Relaxed surfaces of MnIr7 (Fm-3m)

Miller indices refer to the conventional cell with roughly a = 7.7 Å. A slab's termination, or an adsorbate's site, needn't be the most stable one. Unless it was free, the lattice is the bulk crystal's, which may come from another functional.

A (111) slab (42 Ir and 6 Mn atoms), relaxed in r2SCAN with the first 16 atoms held:
48
Lattice="5.421 0 0 0 9.4005 0 0 0 25.3921" pbc="T T F"
Ir 0 1.574 11.589
Mn 2.711 1.574 11.589
Ir 1.355 3.924 11.589
Ir 4.066 3.924 11.589
Mn 0 6.274 11.589
Ir 2.711 6.274 11.589
Ir 1.355 8.624 11.589
Ir 4.066 8.624 11.589
Ir 0 0.011 13.803
Ir 2.711 0.011 13.803
Ir 1.355 2.361 13.803
Ir 4.066 2.361 13.803
Ir 0 4.711 13.803
Ir 2.711 4.711 13.803
Ir 1.355 7.061 13.803
Ir 4.066 7.061 13.803
Mn 0 0.007 7.045
Mn 2.711 4.707 7.045
Ir 1.342 2.352 7.225
Ir 4.079 2.352 7.225
Ir 0 4.686 7.225
Ir 1.368 7.052 7.225
Ir 4.053 7.052 7.225
Ir 2.711 9.386 7.225
Ir 1.346 0.781 9.378
Ir 4.075 0.781 9.378
Ir 0 3.136 9.39
Ir 2.711 3.14 9.387
Ir 1.365 5.481 9.378
Ir 4.057 5.481 9.378
Ir 0 7.841 9.387
Ir 2.711 7.836 9.39
Ir 1.357 0.798 16.012
Ir 4.064 0.798 16.012
Mn 0 3.149 16.005
Ir 2.711 3.146 16.01
Ir 1.354 5.498 16.012
Ir 4.068 5.498 16.012
Ir 0 7.847 16.01
Mn 2.711 7.849 16.005
Ir 0 1.616 18.159
Ir 2.711 1.586 18.151
Ir 1.343 3.926 18.165
Ir 4.078 3.926 18.165
Ir 0 6.286 18.151
Ir 2.711 6.316 18.159
Ir 1.367 8.627 18.165
Ir 4.054 8.627 18.165

A (110) slab (28 Ir and 4 Mn atoms), relaxed in r2SCAN:
32
Lattice="5.421 0 0 0 7.68 0 0 0 25.162" pbc="T T F"
Ir 1.369 1.907 7.343
Ir 4.052 1.907 7.343
Mn 2.711 3.922 8.384
Ir 0 0.015 8.605
Ir 2.711 0.027 8.615
Ir 0 3.794 8.574
Ir 1.342 5.744 9.758
Ir 4.079 5.744 9.758
Ir 1.364 1.918 9.929
Ir 4.057 1.918 9.929
Ir 2.711 3.845 11.22
Mn 0 7.659 11.247
Ir 0 3.842 11.252
Ir 2.711 7.673 11.267
Ir 1.353 1.922 12.603
Ir 4.068 1.922 12.603
Ir 1.357 5.762 12.559
Ir 4.064 5.762 12.559
Ir 0 0.005 13.942
Ir 2.711 0.002 13.91
Ir 0 3.833 13.895
Mn 2.711 3.819 13.915
Ir 1.347 5.758 15.233
Ir 4.074 5.758 15.233
Ir 1.369 1.904 15.404
Ir 4.052 1.904 15.404
Ir 0 3.867 16.547
Ir 2.711 3.855 16.557
Ir 2.711 7.634 16.588
Mn 0 0.082 16.778
Ir 1.342 5.747 17.819
Ir 4.079 5.747 17.819

A (331) slab (84 Ir and 12 Mn atoms), relaxed in r2SCAN with the first 32 atoms held:
96
Lattice="5.421 0 0 0 23.6691 0 0 0 23.9943" pbc="T T F"
Ir 1.355 0.317 10.678
Ir 4.066 0.317 10.678
Mn 0 6.234 10.678
Ir 2.711 6.234 10.678
Ir 1.355 12.152 10.678
Ir 4.066 12.152 10.678
Ir 0 18.069 10.678
Mn 2.711 18.069 10.678
Ir 1.355 4.055 11.557
Ir 4.066 4.055 11.557
Ir 0 9.972 11.557
Ir 2.711 9.972 11.557
Ir 1.355 15.889 11.557
Ir 4.066 15.889 11.557
Ir 0 21.807 11.557
Ir 2.711 21.807 11.557
Ir 0 1.876 12.437
Mn 2.711 1.876 12.437
Ir 1.355 7.793 12.437
Ir 4.066 7.793 12.437
Mn 0 13.71 12.437
Ir 2.711 13.71 12.437
Ir 1.355 19.627 12.437
Ir 4.066 19.627 12.437
Ir 0 5.613 13.316
Ir 2.711 5.613 13.316
Ir 1.355 11.531 13.316
Ir 4.066 11.531 13.316
Ir 0 17.448 13.316
Ir 2.711 17.448 13.316
Ir 1.355 23.365 13.316
Ir 4.066 23.365 13.316
Mn 2.711 3.123 7.151
Mn 0 14.957 7.151
Ir 0 3.077 7.304
Ir 1.372 8.992 7.298
Ir 4.049 8.992 7.298
Ir 2.711 14.911 7.304
Ir 1.338 20.827 7.298
Ir 4.083 20.827 7.298
Ir 1.354 1.002 8.098
Ir 4.067 1.002 8.098
Ir 0 6.888 8.115
Ir 2.711 6.888 8.124
Ir 1.357 12.837 8.098
Ir 4.064 12.837 8.098
Ir 0 18.723 8.124
Ir 2.711 18.723 8.115
Ir 1.352 4.737 8.836
Ir 4.069 4.737 8.836
Ir 0 10.668 8.802
Mn 2.711 10.656 8.818
Ir 1.358 16.572 8.836
Ir 4.063 16.572 8.836
Mn 0 22.491 8.818
Ir 2.711 22.503 8.802
Ir 0 2.504 9.835
Ir 2.711 2.533 9.813
Ir 1.353 8.428 9.829
Ir 4.068 8.428 9.829
Ir 2.711 14.339 9.835
Ir 0 14.367 9.813
Ir 1.357 20.263 9.829
Ir 4.064 20.263 9.829
Ir 1.344 3.436 14.164
Ir 4.077 3.436 14.164
Ir 0 9.343 14.166
Mn 2.711 9.332 14.151
Ir 1.367 15.27 14.164
Ir 4.054 15.27 14.164
Mn 0 21.166 14.151
Ir 2.711 21.177 14.166
Ir 0 1.212 15.117
Ir 2.711 13.046 15.117
Ir 2.711 1.188 15.156
Ir 1.377 7.122 15.151
Ir 4.044 7.122 15.151
Ir 0 13.023 15.156
Ir 1.333 18.956 15.151
Ir 4.088 18.956 15.151
Ir 2.711 4.947 15.889
Ir 1.376 10.852 15.896
Ir 4.045 10.852 15.896
Ir 0 16.782 15.889
Ir 1.335 22.687 15.896
Ir 4.086 22.687 15.896
Mn 0 5.045 16.094
Mn 2.711 16.879 16.094
Ir 1.343 2.858 16.685
Ir 4.078 2.858 16.685
Ir 0 8.763 16.662
Ir 2.711 8.768 16.681
Ir 1.367 14.692 16.685
Ir 4.054 14.692 16.685
Ir 0 20.603 16.681
Ir 2.711 20.597 16.662

A (211) slab (56 Ir and 8 Mn atoms, net moment 0.3 μB), relaxed in r2SCAN with the first 24 atoms held:
64
Lattice="5.421 0 0 0 13.2865 0 0 0 26.0706" pbc="T T F"
Ir 0 2.22 11.077
Ir 2.711 2.22 11.077
Mn 0 8.863 11.077
Ir 2.711 8.863 11.077
Ir 1.355 4.435 11.86
Ir 4.066 4.435 11.86
Ir 1.355 11.079 11.86
Ir 4.066 11.079 11.86
Ir 0 0.008 12.644
Mn 2.711 0.008 12.644
Ir 0 6.651 12.644
Ir 2.711 6.651 12.644
Ir 1.355 2.224 13.427
Ir 4.066 2.224 13.427
Ir 1.355 8.867 13.427
Ir 4.066 8.867 13.427
Mn 0 4.439 14.21
Ir 2.711 4.439 14.21
Ir 0 11.083 14.21
Ir 2.711 11.083 14.21
Ir 1.355 0.012 14.994
Ir 4.066 0.012 14.994
Ir 1.355 6.655 14.994
Ir 4.066 6.655 14.994
Ir 1.361 4.485 7.332
Ir 4.06 4.485 7.332
Ir 1.33 11.165 7.312
Ir 4.091 11.165 7.312
Mn 0 0.083 7.857
Ir 0 6.638 8.045
Ir 2.711 6.615 8.033
Ir 2.711 13.274 8.03
Ir 1.362 2.221 8.708
Ir 4.059 2.221 8.708
Ir 1.341 8.845 8.672
Ir 4.08 8.845 8.672
Ir 0 4.419 9.539
Mn 2.711 4.422 9.543
Ir 0 11.061 9.543
Ir 2.711 11.069 9.55
Ir 1.341 0.016 10.319
Ir 4.08 0.016 10.319
Ir 1.36 6.665 10.327
Ir 4.061 6.665 10.327
Ir 0 2.199 15.749
Ir 2.711 2.215 15.738
Ir 0 8.84 15.746
Mn 2.711 8.877 15.733
Ir 1.363 4.46 16.541
Ir 4.058 4.46 16.541
Ir 1.355 11.114 16.544
Ir 4.066 11.114 16.544
Ir 0 6.65 17.347
Ir 2.711 6.708 17.348
Ir 2.711 0.059 17.406
Mn 0 0 17.519
Ir 1.378 2.246 18.047
Ir 4.043 2.246 18.047
Ir 1.382 8.862 18.033
Ir 4.039 8.862 18.033
Ir 2.711 11.024 18.739
Ir 0 4.353 18.755
Mn 2.711 4.437 18.845
Ir 0 10.939 18.782
